Relaxed structures: GaN/AlN on Al0.75Ga0.25N(0001)

Each layer is strained to the substrate's lattice, and an alloy is one quasirandom cell.

Bulk GaN, strained in its (0001) plane (GaN), relaxed in r2SCAN+rVV10:
{"group": "P6_3mc", "cell": {"a": 3.122, "c": 5.229}, "sites": [["Ga", "2b", "1/3", "2/3", 0.2516], ["N", "2b", "1/3", "2/3", 0.6234]]}

A superlattice of the two layers (6 Al, 6 Ga and 12 N atoms), relaxed in r2SCAN:
24
Lattice="3.122 0 0 -1.561 2.7037 0 0 0 30.5431" pbc="T T T"
N 1.561 0.901 0.642
Ga 0 1.802 1.31
N 0 1.802 3.263
Ga 1.561 0.901 3.92
N 1.561 0.901 5.873
Ga 0 1.802 6.531
N 0 1.802 8.485
Ga 1.561 0.901 9.143
N 1.561 0.901 11.099
Ga 0 1.802 11.757
N 0 1.802 13.712
Ga 1.561 0.901 14.374
N 1.561 0.901 16.336
Al 0 1.803 16.914
N 0 1.803 18.802
Al 1.561 0.901 19.392
N 1.561 0.901 21.279
Al 0 1.803 21.869
N 0 1.803 23.757
Al 1.561 0.901 24.347
N 1.561 0.901 26.235
Al 0 1.803 26.825
N 0 1.802 28.712
Al 1.561 0.901 29.3
